Relaxed structures: Ti3TaAl2C2

The amount of B in Ti3TaAl2C2 was varied, by putting it in place of one C atom (next to 6 Ti) in cells of 32 and 16 atoms. In each cell the atoms and the lattice relaxed.

Ti3TaAl2C2 (P3m1), relaxed in SG4 (VASP):
{"group": "P3m1", "cell": {"a": 3.037, "c": 13.743}, "sites": [["Al", "1a", 0, 0, 0.3401], ["Al", "1b", "1/3", "2/3", 0.8348], ["C", "1c", "2/3", "1/3", 0.0824], ["C", "1c", "2/3", "1/3", 0.587], ["Ta", "1b", "1/3", "2/3", 0.1749], ["Ti", "1a", 0, 0, 0.0001], ["Ti", "1a", 0, 0, 0.6698], ["Ti", "1b", "1/3", "2/3", 0.5034]]}

Ti3TaAl2C2 (P3m1), relaxed in LDA (VASP):
{"group": "P3m1", "cell": {"a": 3.022, "c": 13.622}, "sites": [["Al", "1a", 0, 0, 0.3405], ["Al", "1b", "1/3", "2/3", 0.8347], ["C", "1c", "2/3", "1/3", 0.0821], ["C", "1c", "2/3", "1/3", 0.587], ["Ta", "1b", "1/3", "2/3", 0.1751], ["Ti", "1a", 0, 0, 0.6701], ["Ti", "1a", 0, 0, 0.9996], ["Ti", "1b", "1/3", "2/3", 0.5033]]}

Ti3TaAl2C2 (P3m1), relaxed in r2SCAN+SOC (our DFT code):
{"group": "P3m1", "cell": {"a": 3.052, "c": 13.804}, "sites": [["Al", "1a", 0, 0, 0.3395], ["Al", "1b", "1/3", "2/3", 0.835], ["C", "1c", "2/3", "1/3", 0.0826], ["C", "1c", "2/3", "1/3", 0.5869], ["Ta", "1b", "1/3", "2/3", 0.1754], ["Ti", "1a", 0, 0, 0.0002], ["Ti", "1a", 0, 0, 0.67], ["Ti", "1b", "1/3", "2/3", 0.503]]}

B substituting for C (next to 6 Ti) in Ti3TaAl2C2 (P3m1), 12.5% B, relaxed in r2SCAN (our DFT code):
{"group": "P3m1", "cell": {"a": 6.13, "c": 13.823}, "sites": [["Al", "1b", "1/3", "2/3", 0.8366], ["Al", "1c", "2/3", "1/3", 0.3378], ["Al", "3d", 0.1679, 0.3358, 0.339], ["Al", "3d", 0.3355, 0.1677, 0.8354], ["B", "1a", 0, 0, 0.5866], ["C", "1a", 0, 0, 0.0827], ["C", "3d", 0.5, 0, 0.5869], ["C", "3d", 0.5, 0.0001, 0.0829], ["Ta", "1b", "1/3", "2/3", 0.1746], ["Ta", "3d", 0.3328, 0.1664, 0.1751], ["Ti", "1b", "1/3", "2/3", 0.5034], ["Ti", "1c", "2/3", "1/3", 0.0009], ["Ti", "1c", "2/3", "1/3", 0.6695], ["Ti", "3d", 0.1666, 0.3332, 0.0004], ["Ti", "3d", 0.1702, 0.3403, 0.6713], ["Ti", "3d", 0.3406, 0.1703, 0.5016]]}

B substituting for C (next to 6 Ti) in Ti3TaAl2C2 (P3m1), 12.5% B, relaxed in PBEsol (our DFT code):
{"group": "P3m1", "cell": {"a": 6.1, "c": 13.742}, "sites": [["Al", "1b", "1/3", "2/3", 0.8366], ["Al", "1c", "2/3", "1/3", 0.3382], ["Al", "3d", 0.1676, 0.3353, 0.3396], ["Al", "3d", 0.3352, 0.1676, 0.8352], ["B", "1a", 0, 0, 0.5867], ["C", "1a", 0, 0, 0.0826], ["C", "3d", 0.5, 0, 0.5868], ["C", "3d", 0.5, 0.0001, 0.0828], ["Ta", "1b", "1/3", "2/3", 0.1742], ["Ta", "3d", 0.3329, 0.1664, 0.1747], ["Ti", "1b", "1/3", "2/3", 0.5038], ["Ti", "1c", "2/3", "1/3", 0.0008], ["Ti", "1c", "2/3", "1/3", 0.6693], ["Ti", "3d", 0.1666, 0.3332, 0.0004], ["Ti", "3d", 0.1706, 0.3411, 0.6712], ["Ti", "3d", 0.3411, 0.1705, 0.5019]]}

B substituting for C (next to 6 Ti) in Ti3TaAl2C2 (P3m1), 12.5% B, relaxed in SG4 (VASP):
{"group": "P3m1", "cell": {"a": 6.099, "c": 13.759}, "sites": [["Al", "1b", "1/3", "2/3", 0.8366], ["Al", "1c", "2/3", "1/3", 0.3382], ["Al", "3d", 0.1676, 0.3353, 0.3396], ["Al", "3d", 0.3351, 0.1676, 0.8352], ["B", "1a", 0, 0, 0.5867], ["C", "1a", 0, 0, 0.0826], ["C", "3d", 0.5, 0, 0.5869], ["C", "3d", 0.5, 0.0001, 0.0827], ["Ta", "1b", "1/3", "2/3", 0.1742], ["Ta", "3d", 0.3329, 0.1664, 0.1747], ["Ti", "1b", "1/3", "2/3", 0.5038], ["Ti", "1c", "2/3", "1/3", 0.0008], ["Ti", "1c", "2/3", "1/3", 0.6693], ["Ti", "3d", 0.1666, 0.3332, 0.0004], ["Ti", "3d", 0.1706, 0.3411, 0.6713], ["Ti", "3d", 0.3411, 0.1705, 0.5019]]}

B substituting for C (next to 6 Ti) in Ti3TaAl2C2 (P3m1), 12.5% B, relaxed in r2SCAN+SOC (our DFT code):
{"group": "P3m1", "cell": {"a": 6.129, "c": 13.82}, "sites": [["Al", "1b", "1/3", "2/3", 0.8366], ["Al", "1c", "2/3", "1/3", 0.3377], ["Al", "3d", 0.1679, 0.3357, 0.3389], ["Al", "3d", 0.3354, 0.1677, 0.8355], ["B", "1a", 0, 0, 0.5866], ["C", "1a", 0, 0, 0.0827], ["C", "3d", 0.5, 0, 0.5869], ["C", "3d", 0.5, 0.0001, 0.0829], ["Ta", "1b", "1/3", "2/3", 0.1746], ["Ta", "3d", 0.3329, 0.1664, 0.1751], ["Ti", "1b", "1/3", "2/3", 0.5034], ["Ti", "1c", "2/3", "1/3", 0.0009], ["Ti", "1c", "2/3", "1/3", 0.6695], ["Ti", "3d", 0.1666, 0.3332, 0.0005], ["Ti", "3d", 0.1702, 0.3403, 0.6713], ["Ti", "3d", 0.3405, 0.1703, 0.5016]]}

B substituting for C (next to 6 Ti) in Ti3TaAl2C2 (P3m1), 12.5% B, relaxed in HSE06 (our DFT code):
{"group": "P3m1", "cell": {"a": 6.108, "c": 13.796}, "sites": [["Al", "1b", "1/3", "2/3", 0.8363], ["Al", "1c", "2/3", "1/3", 0.3381], ["Al", "3d", 0.168, 0.3359, 0.3393], ["Al", "3d", 0.3353, 0.1676, 0.8352], ["B", "1a", 0, 0, 0.5866], ["C", "1a", 0, 0, 0.0819], ["C", "3d", 0.5, 0, 0.5871], ["C", "3d", 0.5, 0.0001, 0.0821], ["Ta", "1b", "1/3", "2/3", 0.1746], ["Ta", "3d", 0.3328, 0.1664, 0.175], ["Ti", "1b", "1/3", "2/3", 0.504], ["Ti", "1c", "2/3", "1/3", 0.0013], ["Ti", "1c", "2/3", "1/3", 0.6693], ["Ti", "3d", 0.1666, 0.3332, 0.0008], ["Ti", "3d", 0.17, 0.34, 0.671], ["Ti", "3d", 0.3406, 0.1703, 0.5022]]}

B substituting for C (next to 6 Ti) in Ti3TaAl2C2 (P3m1), 25% B, relaxed in r2SCAN (our DFT code):
16
Lattice="1.5371 -2.6624 0 -3.0743 0 0 0 0 -27.7198" pbc="T T T"
Ti 0 0 -27.669
Al -1.537 -0.887 -25.403
Ti 0 0 -23.136
C 0 -1.775 -21.994
Ti -1.537 -0.887 -20.84
Al 0 0 -18.596
Ta -1.537 -0.887 -16.342
C 0 -1.775 -15.07
Ti 0 0 -13.935
Al -1.537 -0.887 -11.661
Ti 0 0 -9.364
B 0 -1.775 -8.13
Ti -1.537 -0.887 -6.896
Al 0 0 -4.613
Ta -1.537 -0.887 -2.355
C 0 -1.775 -1.088

B substituting for C (next to 6 Ti) in Ti3TaAl2C2 (P3m1), 25% B, relaxed in PBEsol (our DFT code):
16
Lattice="1.5293 -2.6488 0 -3.0586 0 0 0 0 -27.5589" pbc="T T T"
Ti 0 0 -27.509
Al -1.529 -0.883 -25.254
Ti 0 0 -22.999
C 0 -1.766 -21.867
Ti -1.529 -0.883 -20.725
Al 0 0 -18.495
Ta -1.529 -0.883 -16.24
C 0 -1.766 -14.981
Ti 0 0 -13.853
Al -1.529 -0.883 -11.592
Ti 0 0 -9.315
B 0 -1.766 -8.084
Ti -1.529 -0.883 -6.853
Al 0 0 -4.594
Ta -1.529 -0.883 -2.337
C 0 -1.766 -1.081

B substituting for C (next to 6 Ti) in Ti3TaAl2C2 (P3m1), 25% B, relaxed in SG4 (VASP):
16
Lattice="1.5289 -2.6482 0 -3.0579 0 0 0 0 -27.5915" pbc="T T T"
Ti 0 0 -27.54
Al -1.529 -0.883 -25.284
Ti 0 0 -23.027
C 0 -1.765 -21.893
Ti -1.529 -0.883 -20.75
Al 0 0 -18.517
Ta -1.529 -0.883 -16.259
C 0 -1.765 -14.998
Ti 0 0 -13.869
Al -1.529 -0.883 -11.606
Ti 0 0 -9.327
B 0 -1.765 -8.094
Ti -1.529 -0.883 -6.86
Al 0 0 -4.599
Ta -1.529 -0.883 -2.339
C 0 -1.765 -1.081

B substituting for C (next to 6 Ti) in Ti3TaAl2C2 (P3m1), 25% B, relaxed in LDA (VASP):
16
Lattice="1.521 -2.6344 0 -3.0419 0 0 0 0 -27.3371" pbc="T T T"
Ti 0 0 -27.281
Al -1.521 -0.878 -25.049
Ti 0 0 -22.819
C 0 -1.756 -21.692
Ti -1.521 -0.878 -20.557
Al 0 0 -18.352
Ta -1.521 -0.878 -16.111
C 0 -1.756 -14.853
Ti 0 0 -13.732
Al -1.521 -0.878 -11.494
Ti 0 0 -9.244
B 0 -1.756 -8.02
Ti -1.521 -0.878 -6.798
Al 0 0 -4.566
Ta -1.521 -0.878 -2.323
C 0 -1.756 -1.068

B substituting for C (next to 6 Ti) in Ti3TaAl2C2 (P3m1), 25% B, relaxed in r2SCAN+SOC (our DFT code):
16
Lattice="1.537 -2.6622 0 -3.074 0 0 0 0 -27.7172" pbc="T T T"
Ti 0 0 -27.667
Al -1.537 -0.887 -25.401
Ti 0 0 -23.133
C 0 -1.775 -21.992
Ti -1.537 -0.887 -20.838
Al 0 0 -18.593
Ta -1.537 -0.887 -16.34
C 0 -1.775 -15.07
Ti 0 0 -13.935
Al -1.537 -0.887 -11.661
Ti 0 0 -9.363
B 0 -1.775 -8.13
Ti -1.537 -0.887 -6.896
Al 0 0 -4.612
Ta -1.537 -0.887 -2.354
C 0 -1.775 -1.089

B substituting for C (next to 6 Ti) in Ti3TaAl2C2 (P3m1), 25% B, relaxed in HSE06 (our DFT code):
16
Lattice="1.5322 -2.6538 0 -3.0643 0 0 0 0 -27.6662" pbc="T T T"
Ti 0 0 -27.615
Al -1.532 -0.885 -25.348
Ti 0 0 -23.088
C 0 -1.769 -21.955
Ti -1.532 -0.885 -20.811
Al 0 0 -18.569
Ta -1.532 -0.885 -16.312
C 0 -1.769 -15.034
Ti 0 0 -13.918
Al -1.532 -0.885 -11.638
Ti 0 0 -9.338
B 0 -1.769 -8.117
Ti -1.532 -0.885 -6.894
Al 0 0 -4.606
Ta -1.532 -0.885 -2.343
C 0 -1.769 -1.069
